Relaxed structures from a DFT study of these cases:
- a Ga dangling bond (backed by three N) near the interface of SiO2 on the polar faces of GaN
- a Ga dangling bond (backed by three N) with added O near the interface of SiO2 on the polar faces of GaN

They can include metastable forms and reference structures, such as a clean host or a free molecule. Learned potentials proposed many of the starting structures, and made any amorphous part.

A periodic cell (Ga79H5N75O74Si33, charge +2, net moment 1 μB), relaxed in r2SCAN:
266
Lattice="11.4786 0 0 -0.4415 11.4701 0 0.483 -0.349 25.1699" pbc="T T T"
N 2.332 8.886 0.405
N 8.507 7.271 0.529
N 4.62 11.171 0.577
N 9.424 4.245 0.702
N 3.278 5.777 0.722
N 0.164 6.516 0.711
N 5.44 8.076 0.675
N 1.912 0.501 0.823
N 1.05 3.514 0.843
N 6.319 5.01 0.785
N 10.739 9.612 0.823
N 7.743 10.413 0.829
N 10.336 1.232 0.889
N 7.229 1.998 0.854
N 4.153 2.776 0.891
Ga 4.094 9.411 1.214
Ga 3.744 0.943 1.322
Ga 8.099 5.508 1.332
Ga 1.918 7.106 1.263
Ga 10.312 7.786 1.265
Ga 7.232 8.617 1.343
Ga 1.058 10.13 1.321
Ga 6.788 0.186 1.37
Ga 9.011 2.487 1.431
Ga 2.803 4.034 1.438
Ga 11.171 4.784 1.381
Ga 5.025 6.293 1.421
Ga 0.587 1.75 1.486
Ga 5.918 3.264 1.472
Ga 9.48 10.937 1.491
N 1.942 7.099 3.239
N 10.294 7.831 3.246
N 4.13 9.375 3.206
N 6.791 0.189 3.323
N 3.72 0.955 3.292
N 11.189 4.781 3.33
N 8.109 5.558 3.287
N 5.025 6.323 3.337
N 7.227 8.597 3.286
N 1.063 10.12 3.275
N 0.62 1.735 3.4
N 8.99 2.498 3.373
N 5.915 3.26 3.391
N 2.815 4.034 3.362
N 9.452 10.902 3.407
Ga 1.955 0.438 3.94
Ga 0.166 6.583 3.909
Ga 5.453 8.117 3.942
Ga 2.391 8.865 3.93
Ga 10.775 9.602 3.947
Ga 4.585 11.144 3.94
Ga 10.324 1.229 4.012
Ga 7.232 1.967 4.002
Ga 4.141 2.737 3.982
Ga 1.044 3.525 3.994
Ga 9.42 4.287 3.979
Ga 6.356 5.053 3.99
Ga 3.252 5.829 3.959
Ga 8.552 7.328 3.955
Ga 7.671 10.385 3.975
N 1.946 0.441 5.883
N 10.329 1.227 5.946
N 7.231 1.975 5.94
N 4.145 2.751 5.925
N 1.046 3.525 5.923
N 9.411 4.292 5.922
N 6.346 5.062 5.934
N 3.273 5.828 5.906
N 0.177 6.592 5.881
N 8.548 7.335 5.914
N 5.47 8.106 5.91
N 2.402 8.867 5.895
N 10.777 9.623 5.9
N 7.676 10.389 5.927
N 4.595 11.148 5.897
Ga 3.703 0.952 6.527
Ga 0.634 1.721 6.542
Ga 2.816 4.043 6.526
Ga 11.185 4.8 6.511
Ga 1.948 7.086 6.534
Ga 10.314 7.853 6.536
Ga 1.064 10.139 6.526
Ga 6.794 0.194 6.576
Ga 8.997 2.495 6.568
Ga 5.921 3.269 6.563
Ga 8.1 5.559 6.597
Ga 5.03 6.328 6.587
Ga 7.233 8.616 6.574
Ga 4.163 9.382 6.567
Ga 9.451 10.906 6.552
N 11.167 4.806 8.446
N 6.803 0.2 8.531
N 3.698 0.964 8.461
N 0.663 1.725 8.48
N 9.004 2.488 8.504
N 5.933 3.28 8.509
N 2.805 4.055 8.461
N 1.966 7.076 8.513
N 10.3 7.863 8.504
N 7.237 8.624 8.539
N 4.181 9.389 8.542
N 1.073 10.135 8.481
N 9.471 10.919 8.504
N 8.083 5.553 8.565
N 5.033 6.322 8.579
Ga 4.135 2.762 9.041
Ga 0.162 6.572 9.024
Ga 10.375 1.252 9.13
Ga 1.025 3.539 9.065
Ga 2.399 8.884 9.089
Ga 10.791 9.655 9.121
Ga 1.966 0.44 9.169
Ga 7.244 1.989 9.168
Ga 9.427 4.259 9.154
Ga 3.279 5.769 9.18
Ga 8.529 7.334 9.168
Ga 5.5 8.101 9.21
Ga 7.715 10.418 9.185
Ga 4.58 11.224 9.159
Ga 6.33 5.029 9.264
N 4.12 2.829 10.913
N 10.452 1.29 11.048
N 0.949 3.611 10.974
N 0.176 6.62 10.986
N 1.979 0.36 11.124
N 7.235 1.989 11.123
N 9.416 4.239 11.086
N 2.448 8.85 11.08
N 10.83 9.618 11.112
N 7.782 10.442 11.124
N 4.529 11.276 11.125
N 8.536 7.322 11.168
N 5.512 8.117 11.229
N 6.291 5.024 11.307
N 3.243 5.74 11.255
Ga 1.94 7.073 11.436
Ga 10.313 7.853 11.456
Ga 4.21 9.471 11.505
Ga 0.77 1.781 11.721
Ga 5.822 3.147 11.73
Ga 2.7 3.853 11.698
Ga 11.155 4.842 11.663
Ga 9.578 10.995 11.722
Ga 6.803 0.21 11.758
Ga 9.037 2.433 11.764
Ga 8.117 5.49 11.803
Ga 1.1 10.098 11.813
Ga 3.637 1.212 11.877
Ga 7.308 8.692 11.88
Ga 4.992 6.342 11.952
O 2.252 2.35 12.857
O 5.031 2.053 13.194
O 10.716 -0.137 13.394
O 11.154 5.473 13.385
O 6.064 10.998 13.396
O 8.924 1.829 13.483
O 8.468 5.273 13.547
O 1.366 9.468 13.54
O 7.516 8.83 13.684
O 4.737 6.626 13.777
Si 9.86 5.336 14.347
Si 9.713 0.712 14.36
Si 6.996 10.176 14.431
Si 5.015 2.273 14.815
Si 2.157 9.4 14.905
O 3.511 10.244 14.893
O 6.105 3.484 14.975
O 2.85 5.173 14.981
O 8.218 11.1 14.977
Si 3.912 6.408 15.11
O 2.635 7.678 15.097
O 10.015 4.016 15.25
H 1.824 7.192 15.332
O 3.564 2.709 15.39
O 9.798 6.632 15.353
O 10.556 1.439 15.546
O 5.382 0.923 15.622
O 5.973 9.916 15.686
O 0.964 3.267 15.775
Si 2.479 3.803 15.847
Si 4.666 10.827 15.927
O 7.443 5.652 16.048
Si 10.87 2.937 16.07
O 1.319 9.565 16.232
Si 6.843 4.139 16.261
Si 8.609 6.753 16.44
O 4.676 6.558 16.533
O 8.163 8.313 16.622
O 7.907 3.08 16.826
O 10.328 9.826 16.855
O 2.687 4.283 17.35
O 5.659 4.303 17.37
O 4.1 10.637 17.427
Si 0.312 9.548 17.492
Si 8.858 9.511 17.479
O 10.376 3.044 17.634
O 7.878 10.78 17.71
Si 5.276 5.781 17.905
O 9.148 6.321 17.91
Si 8.825 2.999 18.168
O 0.444 8.101 18.229
O 0.775 10.719 18.508
O 6.615 6.311 18.689
Si 2.706 4.847 18.842
Si 4.712 -0.239 18.93
O 8.506 1.628 18.945
Si 7.835 0.165 19.017
O 4.073 5.724 18.979
O 9.252 9.057 18.996
O 6.237 0.248 19.098
O 3.774 1.081 19.087
O 1.426 5.786 19.115
Si 8.149 5.829 19.09
O 8.367 4.218 19.153
Si 0.924 7.26 19.54
O 2.729 3.557 19.785
Si 1.004 -0.217 20.031
O 3.875 10.062 19.998
Si 2.914 2.002 20.112
O 1.437 1.331 20.189
O 2.186 8.017 20.206
Si 9.268 9.983 20.336
O 7.921 10.866 20.354
O 10.497 11.032 20.417
O 8.579 6.484 20.503
O 11.19 7.077 20.608
Si 2.736 9.358 20.92
O 1.504 10.408 21.04
Si 9.745 7.288 21.29
O 3.737 2.035 21.504
O 9.406 8.86 21.469
O 5.457 0.071 22.268
O 3.193 8.964 22.441
Si 4.657 1.403 22.623
O 9.717 6.765 22.854
O 5.881 2.309 23.257
O 5.698 8.98 23.369
O 11.161 4.556 23.525
O 1.151 7.616 23.485
O 9.765 2.254 23.642
O 5.012 4.357 23.595
O 8.486 4.499 23.585
O 2.407 4.995 23.564
O 1.111 1.212 23.707
O 7.021 6.556 23.682
O 4.391 6.828 23.731
O 7.791 -0.217 23.782
Si 2.262 8.72 23.769
O 8.274 8.656 23.828
Ga 5.61 10.722 23.782
O 9.915 10.665 23.791
O 3.678 0.946 23.853
Ga 0.835 5.875 23.929
O 1.561 10.191 23.87
Ga 6.758 4.541 24.022
Si 8.611 7.099 23.972
Ga 10.85 0.91 24.089
Si 9.867 3.793 24.055
Si 3.84 5.345 24.115
Si 5.762 7.604 24.09
Si 2.267 0.267 24.242
Si 8.452 10.201 24.23
H 7.738 1.616 24.999
H 4.691 2.469 25.045
H 1.535 3.124 24.989
H 11.168 9.382 24.977

A periodic cell (Ga79H5N75O74Si33, charge +3), relaxed in r2SCAN:
266
Lattice="11.4786 0 0 -0.4415 11.4701 0 0.483 -0.349 25.1699" pbc="T T T"
N 2.299 8.851 0.43
N 8.452 7.209 0.513
N 4.589 11.117 0.605
N 9.374 4.189 0.706
N 6.245 4.891 0.747
N 3.222 5.738 0.716
N 0.112 6.485 0.709
N 5.405 8.016 0.683
N 1.884 0.462 0.844
N 10.701 9.563 0.827
N 7.712 10.357 0.847
N 10.308 1.189 0.907
N 7.19 1.93 0.896
N 1.005 3.473 0.85
N 4.103 2.724 0.957
Ga 10.245 7.736 1.244
Ga 4.065 9.348 1.209
Ga 3.711 0.883 1.341
Ga 8.012 5.442 1.267
Ga 1.872 7.067 1.251
Ga 7.191 8.552 1.321
Ga 1.021 10.089 1.307
Ga 6.754 0.116 1.383
Ga 8.972 2.435 1.427
Ga 2.757 4.001 1.429
Ga 11.117 4.746 1.352
Ga 4.993 6.215 1.371
Ga 0.559 1.706 1.488
Ga 5.874 3.192 1.516
Ga 9.446 10.889 1.486
N 1.894 7.042 3.247
N 10.244 7.772 3.246
N 4.087 9.313 3.221
N 6.748 0.118 3.349
N 3.675 0.886 3.328
N 11.141 4.723 3.323
N 8.052 5.494 3.264
N 4.982 6.256 3.318
N 7.182 8.535 3.286
N 1.016 10.062 3.279
N 0.578 1.675 3.418
N 8.946 2.434 3.387
N 5.867 3.189 3.437
N 2.765 3.975 3.369
N 9.409 10.841 3.416
Ga 3.213 5.769 3.944
Ga 0.118 6.523 3.896
Ga 8.501 7.259 3.938
Ga 5.409 8.048 3.931
Ga 2.346 8.808 3.927
Ga 10.735 9.536 3.942
Ga 1.909 0.367 3.953
Ga 10.282 1.162 4.016
Ga 7.189 1.893 4.011
Ga 4.083 2.672 3.994
Ga 0.997 3.47 3.987
Ga 9.369 4.234 3.959
Ga 6.309 4.994 3.984
Ga 7.631 10.311 3.978
Ga 4.542 11.072 3.955
N 1.891 0.364 5.909
N 4.078 2.682 5.95
N 0.995 3.457 5.928
N 9.361 4.233 5.917
N 6.294 4.999 5.938
N 3.226 5.755 5.901
N 0.124 6.521 5.88
N 8.496 7.27 5.909
N 5.418 8.041 5.915
N 2.35 8.811 5.898
N 10.733 9.551 5.902
N 7.629 10.317 5.942
N 4.543 11.077 5.922
N 10.279 1.152 5.963
N 7.176 1.903 5.954
Ga 3.646 0.877 6.549
Ga 0.585 1.657 6.548
Ga 2.755 3.985 6.547
Ga 11.137 4.731 6.509
Ga 1.904 7.027 6.513
Ga 10.259 7.787 6.537
Ga 6.742 0.119 6.59
Ga 8.942 2.436 6.553
Ga 5.861 3.207 6.555
Ga 8.045 5.504 6.596
Ga 4.973 6.267 6.595
Ga 7.178 8.544 6.587
Ga 4.106 9.31 6.59
Ga 1.006 10.063 6.566
Ga 9.406 10.821 6.566
N 3.637 0.875 8.489
N 0.612 1.648 8.491
N 8.942 2.427 8.487
N 5.862 3.209 8.499
N 2.729 3.984 8.497
N 11.125 4.715 8.457
N 1.939 7.004 8.459
N 10.253 7.782 8.497
N 1.009 10.044 8.532
N 9.435 10.812 8.524
N 6.748 0.12 8.551
N 8.026 5.496 8.561
N 4.973 6.255 8.576
N 7.19 8.548 8.557
N 4.123 9.309 8.57
Ga 4.072 2.681 9.048
Ga 0.153 6.507 8.993
Ga 10.31 1.164 9.085
Ga 0.963 3.439 9.125
Ga 9.366 4.202 9.137
Ga 2.339 8.77 9.147
Ga 1.899 0.355 9.215
Ga 7.18 1.924 9.15
Ga 3.213 5.722 9.226
Ga 8.504 7.27 9.216
Ga 5.452 8.02 9.242
Ga 10.742 9.527 9.221
Ga 7.673 10.335 9.203
Ga 4.523 11.13 9.197
Ga 6.266 4.961 9.255
N 4.043 2.728 10.918
N 0.212 6.544 10.866
N 10.342 1.212 10.972
N 7.17 1.94 11.089
N 0.837 3.507 11.084
N 9.342 4.203 11.073
N 2.387 8.725 11.101
N 7.75 10.38 11.15
N 1.902 0.285 11.161
N 3.207 5.65 11.22
N 8.494 7.262 11.189
N 4.481 11.177 11.181
N 6.221 4.939 11.255
N 5.467 8.042 11.255
N 10.771 9.462 11.251
Ga 4.116 9.358 11.543
Ga 11.066 4.867 11.597
Ga 6.761 0.172 11.744
Ga 8.961 2.405 11.711
Ga 5.748 3.098 11.741
Ga 2.644 3.807 11.693
Ga 10.32 7.605 11.707
Ga 9.566 10.929 11.734
Ga 8.002 5.448 11.797
Ga 1.878 6.968 11.791
Ga 3.576 1.13 11.918
Ga 0.61 1.58 11.924
Ga 7.259 8.622 11.918
Ga 1.083 9.998 11.886
Ga 4.931 6.242 11.995
O 2.175 2.3 12.873
O 10.638 6.055 13.057
O 10.97 0.266 13.25
O 4.976 2.095 13.21
H 1.65 6.856 13.319
O 6.664 -0.183 13.475
O 8.959 1.938 13.455
O 8.207 5.284 13.57
O 1.491 9.757 13.624
O 7.395 8.926 13.706
O 4.856 6.347 13.804
Si 9.84 0.892 14.318
Si 9.623 5.567 14.27
Si 7.08 10.339 14.459
Si 5.005 2.455 14.826
O 3.164 8.056 14.814
O 8.503 11.092 14.801
O 6.1 3.661 14.899
O 10.184 4.228 14.942
Si 2.394 9.486 14.925
O 3.558 10.627 14.947
Si 3.931 6.651 15.101
O 2.787 5.468 15.17
O 3.541 2.959 15.283
O 9.649 6.821 15.284
O 10.591 1.667 15.51
O 5.428 1.2 15.737
O 1 3.483 15.716
O 6.09 10.229 15.743
Si 2.501 4.035 15.896
Si 10.911 3.198 15.964
O 7.384 5.868 16.032
Si 4.727 11.083 15.989
Si 6.807 4.338 16.195
O 1.538 9.524 16.276
Si 8.54 6.962 16.449
O 4.732 6.755 16.534
O 8.209 8.544 16.633
O 7.937 3.317 16.714
O 10.518 9.885 16.854
O 5.649 4.459 17.327
O 10.368 3.375 17.491
O 2.698 4.242 17.458
Si 0.507 9.582 17.502
Si 9.036 9.666 17.487
O 4.206 10.805 17.49
O 8.129 10.993 17.676
Si 5.279 5.949 17.873
O 9.134 6.494 17.876
Si 8.837 3.222 18.071
O 0.528 8.158 18.292
O 0.949 10.775 18.522
O 6.617 6.471 18.672
O 8.585 1.836 18.841
Si 2.77 4.908 18.912
Si 4.885 -0.171 19.016
Si 8.021 0.331 18.989
O 4.089 5.857 18.956
O 9.375 9.193 19.006
O 6.427 0.282 19.119
O 8.359 4.387 19.101
Si 8.144 5.996 19.067
O 1.472 5.816 19.216
O 3.997 1.163 19.272
Si 0.991 7.311 19.597
O 2.916 3.657 19.902
Si 1.198 -0.134 20.04
O 4.048 10.067 20.024
O 1.621 1.418 20.232
Si 3.101 2.102 20.245
O 2.259 8.075 20.252
O 8.15 11.086 20.337
Si 9.43 10.106 20.353
O 8.596 6.639 20.471
O 10.704 11.092 20.465
O 11.236 7.148 20.656
Si 2.871 9.403 20.935
O 1.703 10.515 21.064
Si 9.775 7.38 21.297
O 9.476 8.964 21.486
O 3.893 2.18 21.66
O 5.435 0.089 22.311
O 3.25 8.973 22.476
Si 4.792 1.488 22.773
O 9.681 6.764 22.831
O 5.713 8.96 23.404
O 4.926 4.466 23.494
O 11.076 4.56 23.543
O 1.138 7.625 23.489
O 9.748 2.212 23.644
O 5.99 2.281 23.551
O 8.381 4.429 23.627
O 2.324 5.012 23.569
O 1.119 1.198 23.74
O 6.973 6.544 23.656
O 7.779 -0.243 23.816
O 4.284 6.891 23.781
O 8.288 8.628 23.835
Si 2.279 8.702 23.763
O 9.909 10.641 23.836
Ga 5.594 10.695 23.785
O 3.711 0.959 23.923
Ga 0.758 5.886 23.9
Si 8.533 7.044 23.931
O 1.588 10.18 23.886
Si 9.796 3.758 24.043
Ga 6.627 4.067 23.955
Ga 10.852 0.884 24.082
Si 3.768 5.374 24.088
Si 5.737 7.553 24.075
Si 2.295 0.258 24.247
Si 8.438 10.162 24.238
H 7.662 1.543 25.04
H 1.495 3.075 24.995
H 11.13 9.336 24.98
H 4.67 2.402 25.112

A periodic cell (Ga79H5N75O74Si33, charge +3), relaxed in r2SCAN:
266
Lattice="11.4786 0 0 -0.4415 11.4701 0 0.483 -0.349 25.1699" pbc="T T T"
N 2.304 8.867 0.44
N 8.456 7.213 0.523
N 4.591 11.136 0.599
N 9.387 4.199 0.703
N 6.25 4.901 0.742
N 3.229 5.749 0.719
N 0.123 6.496 0.708
N 5.407 8.032 0.688
N 1.896 0.482 0.836
N 1.017 3.484 0.848
N 10.711 9.576 0.828
N 10.32 1.2 0.904
N 7.2 1.945 0.889
N 4.113 2.732 0.944
N 7.719 10.378 0.853
Ga 10.257 7.747 1.244
Ga 4.073 9.368 1.213
Ga 3.718 0.898 1.347
Ga 8.02 5.446 1.268
Ga 1.88 7.079 1.258
Ga 7.2 8.569 1.318
Ga 1.029 10.111 1.312
Ga 6.758 0.133 1.378
Ga 8.985 2.447 1.425
Ga 2.769 4.009 1.429
Ga 11.131 4.757 1.352
Ga 5.001 6.226 1.371
Ga 0.569 1.72 1.489
Ga 5.88 3.203 1.511
Ga 9.457 10.904 1.486
N 10.274 7.78 3.242
N 4.108 9.327 3.221
N 6.767 0.13 3.344
N 3.696 0.9 3.332
N 11.173 4.73 3.32
N 8.078 5.499 3.261
N 5.004 6.263 3.318
N 1.918 7.051 3.251
N 7.206 8.544 3.277
N 1.043 10.079 3.28
N 0.605 1.685 3.419
N 8.972 2.442 3.385
N 5.885 3.197 3.433
N 2.79 3.981 3.369
N 9.438 10.85 3.415
Ga 3.234 5.774 3.949
Ga 0.144 6.528 3.902
Ga 8.53 7.269 3.925
Ga 5.434 8.059 3.918
Ga 2.368 8.819 3.929
Ga 10.764 9.545 3.94
Ga 1.933 0.381 3.967
Ga 10.313 1.171 4.017
Ga 7.213 1.904 4.003
Ga 4.105 2.682 4.006
Ga 1.025 3.479 3.998
Ga 9.403 4.243 3.954
Ga 6.335 5.001 3.978
Ga 7.657 10.32 3.961
Ga 4.562 11.085 3.957
N 1.932 0.375 5.927
N 7.213 1.912 5.946
N 1.044 3.458 5.94
N 9.419 4.24 5.909
N 6.339 5.003 5.933
N 3.258 5.75 5.906
N 0.168 6.517 5.884
N 8.544 7.281 5.89
N 5.457 8.05 5.896
N 2.383 8.817 5.9
N 10.784 9.554 5.897
N 7.67 10.322 5.921
N 4.576 11.087 5.926
N 10.329 1.158 5.966
N 4.115 2.688 5.966
Ga 8.985 2.448 6.526
Ga 11.191 4.73 6.533
Ga 1.941 7.032 6.519
Ga 10.308 7.791 6.531
Ga 9.45 10.818 6.543
Ga 6.787 0.121 6.561
Ga 3.686 0.885 6.566
Ga 0.633 1.668 6.571
Ga 5.898 3.213 6.551
Ga 2.792 3.985 6.582
Ga 8.102 5.514 6.566
Ga 5.009 6.277 6.563
Ga 7.222 8.547 6.561
Ga 4.142 9.31 6.575
Ga 1.049 10.073 6.577
N 6.808 0.118 8.523
N 3.691 0.882 8.528
N 0.664 1.657 8.53
N 8.993 2.439 8.455
N 5.912 3.218 8.512
N 2.788 3.972 8.55
N 11.211 4.696 8.488
N 8.111 5.508 8.526
N 5.018 6.27 8.532
N 1.992 7.012 8.465
N 10.325 7.783 8.486
N 7.245 8.547 8.527
N 9.486 10.799 8.495
N 4.17 9.305 8.554
N 1.067 10.065 8.557
Ga 10.335 1.154 9.03
Ga 0.208 6.506 9.01
Ga 7.248 1.915 9.089
Ga 4.13 2.684 9.074
Ga 9.436 4.205 9.12
Ga 4.595 11.11 9.144
Ga 1.945 0.369 9.237
Ga 1.029 3.432 9.218
Ga 6.343 5.016 9.155
Ga 3.271 5.737 9.217
Ga 8.573 7.285 9.185
Ga 5.509 8.023 9.202
Ga 2.387 8.776 9.157
Ga 10.795 9.528 9.212
Ga 7.728 10.328 9.167
N 10.322 1.174 10.904
N 0.288 6.5 10.883
N 4.165 2.675 11.009
N 7.229 1.93 11.055
N 9.435 4.194 11.053
N 2.434 8.745 11.12
N 7.794 10.367 11.115
N 4.587 11.123 11.14
N 6.314 5.02 11.154
N 3.3 5.665 11.195
N 8.572 7.28 11.156
N 5.537 8.032 11.208
N 10.835 9.469 11.248
N 1.966 0.361 11.274
N 0.985 3.41 11.282
Ga 5.92 3.209 11.441
Ga 4.186 9.31 11.518
Ga 11.167 4.829 11.64
Ga 6.861 0.145 11.708
Ga 9.02 2.406 11.668
Ga 8.108 5.468 11.725
Ga 10.4 7.587 11.693
Ga 9.594 10.903 11.695
Ga 3.743 0.958 11.761
Ga 0.504 1.537 11.805
Ga 2.824 3.862 11.771
Ga 1.947 6.957 11.791
Ga 7.318 8.613 11.873
Ga 1.128 9.993 11.93
Ga 5.011 6.268 11.968
O 10.622 6.044 13.054
O 11.032 0.338 13.205
H 1.701 6.819 13.306
O 8.984 1.971 13.414
O 2.806 2.82 13.386
O 6.655 -0.046 13.464
O 8.157 5.274 13.508
O 4.035 1.998 13.58
O 7.335 8.977 13.647
O 1.421 9.693 13.677
O 4.929 6.378 13.774
Si 9.565 5.556 14.229
Si 9.859 0.918 14.264
Si 7.069 10.398 14.389
O 8.535 11.09 14.69
O 3.096 7.937 14.786
O 5.834 3.564 14.93
O 10.099 4.209 14.901
Si 2.361 9.377 14.939
O 3.564 10.48 14.937
O 2.903 5.31 15.03
Si 3.949 6.582 15.05
Si 4.692 2.412 15.153
O 9.556 6.8 15.252
O 10.562 1.664 15.502
O 0.92 3.513 15.677
O 6.125 10.238 15.701
O 5.325 1.095 15.768
Si 10.836 3.208 15.935
O 3.435 2.903 15.993
Si 2.368 4.126 16.009
O 7.289 5.813 15.981
Si 4.706 10.957 15.991
Si 6.673 4.297 16.161
O 1.564 9.412 16.323
Si 8.451 6.909 16.421
O 4.689 6.724 16.513
O 7.819 3.277 16.65
O 8.154 8.491 16.652
O 10.535 9.721 16.851
O 5.567 4.445 17.344
O 10.266 3.402 17.446
O 2.248 4.768 17.453
Si 0.514 9.437 17.535
Si 9.043 9.584 17.482
O 4.209 10.633 17.487
O 8.19 10.952 17.63
O 9.066 6.42 17.834
Si 5.219 5.949 17.874
Si 8.736 3.212 18.007
O 0.56 8.007 18.323
O 6.567 6.474 18.649
O 0.929 10.635 18.563
O 8.53 1.814 18.757
Si 8.036 0.294 18.919
O 6.445 0.188 19.037
Si 2.695 4.977 18.973
O 4.045 5.883 18.975
Si 8.082 5.963 19.045
O 9.376 9.157 19.018
Si 4.468 11.187 18.993
O 8.241 4.348 19.06
O 4.007 1.041 19.222
O 2.988 3.546 19.625
O 1.482 5.78 19.656
Si 0.97 7.308 19.734
Si 1.209 -0.179 20.044
O 1.605 1.394 20.119
Si 3.11 2.034 20.133
O 4.109 9.994 20.051
O 2.21 8.145 20.329
O 8.181 11.118 20.289
O 8.563 6.593 20.445
Si 9.414 10.088 20.357
O 10.739 10.998 20.531
O 11.168 7.247 20.726
Si 2.903 9.434 20.987
O 1.796 10.609 21.096
Si 9.681 7.388 21.307
O 9.315 8.958 21.497
O 3.871 2.171 21.569
O 5.42 0.1 22.291
O 3.275 9.006 22.526
Si 4.76 1.504 22.717
O 9.626 6.76 22.83
O 5.72 8.976 23.409
O 5.962 2.306 23.489
O 4.925 4.486 23.488
O 11.07 4.585 23.536
O 1.15 7.637 23.495
O 9.751 2.225 23.639
O 8.378 4.432 23.63
O 2.326 5.017 23.573
O 1.109 1.21 23.732
O 6.956 6.548 23.67
O 7.774 -0.231 23.814
O 4.278 6.907 23.789
Si 2.281 8.719 23.789
O 9.902 10.646 23.831
Ga 5.586 10.718 23.771
O 3.689 0.995 23.882
Ga 6.623 4.078 23.946
Ga 0.763 5.898 23.899
O 8.272 8.632 23.875
O 1.574 10.192 23.896
Si 9.798 3.77 24.04
Si 8.513 7.048 23.954
Ga 10.846 0.89 24.081
Si 3.766 5.388 24.093
Si 5.731 7.571 24.083
Si 2.289 0.275 24.236
Si 8.432 10.175 24.243
H 7.68 1.556 25.033
H 1.506 3.086 24.993
H 11.14 9.352 24.981
H 4.671 2.402 25.096
